Zr10Ga6N (P-31m)

The starting structure is a guess, made by putting other elements into another crystal's structure, and relaxing or resizing it with learned potentials.

How was it computed?
Our DFT code relaxed the cell in r2SCAN, with our DFT code's soft PAW datasets, plane waves to 500 eV, Gaussian smearing of 0.1 eV. That geometry also served for the hybrid HSE06 (our DFT code). A copy was also relaxed with PBEsol (our DFT code) and the machine-learned potential MACE-MPA-0.

Computing times, on virtual CPUs of a shared AMD EPYC server
Method | k-points | One run
r2SCAN (our DFT code) | 5×5×6 | 95 s on 1 CPU
r2SCAN (VASP) | 5×5×6 | not given
PBEsol (our DFT code) | 5×5×6 | 61 s on 1 CPU
r2SCAN (our DFT code, second run) | 5×5×6 | 74 s on 1 CPU
HSE06 (our DFT code) | 5×5×6 | 70 s on 12 CPUs
MACE-MPA-0 | n/a | under 1 s on 1 CPU
One run is the wall time to compute the 17-atom cell from scratch, at fixed geometry with those k-points, plus any analysis of its bands, orbitals and charges, which differs between methods.

HSE06 tends to make a metal's bands too wide and its moments too large, so a GGA is often nearer to measurement. The density of states is a broadened average over interpolated bands, and can be 20% or more from the value at the Fermi level itself.

Where are the atoms?
{"space_group": "P-31m (No. 162)", "abc_angstrom": [8.087, 8.087, 5.702], "angles": [90, 90, 120], "sites": [["N", "1a", 0, 0, 0], ["Ga", "6k", 0, 0.6029, 0.2545], ["Zr", "2c", 0.3333, 0.6667, 0], ["Zr", "2d", 0.3333, 0.6667, 0.5], ["Zr", "6k", 0, 0.2331, 0.239]]}

What does the calculation predict?
Formation energy (eV/atom): r2SCAN gives −0.802, PBEsol gives −0.774, MACE-MPA-0 gives −0.726
Volume per atom (Å³): r2SCAN gives 19.00, PBEsol gives 18.37, MACE-MPA-0 gives 18.77
Bulk modulus (GPa): PBEsol gives 123
Density of states within 0.4 eV of E_F (states/eV per atom): r2SCAN gives 0.75, HSE06 gives 0.60, PBEsol gives 0.83
Shear modulus (GPa): PBEsol gives 61
Debye temperature from elasticity (K): PBEsol gives 368
Highest phonon at Γ (cm⁻¹): PBEsol gives 444, MACE-MPA-0 gives 349

It has no band gap in r2SCAN, and the states at the Fermi level are mainly Zr d. It has none in HSE06 either.

What is known of its stability?
At 0 K, PBEsol finds no imaginary vibration at the zone centre, though MACE-MPA-0 finds it unstable, with imaginary vibration at the zone centre (down to 42i cm⁻¹).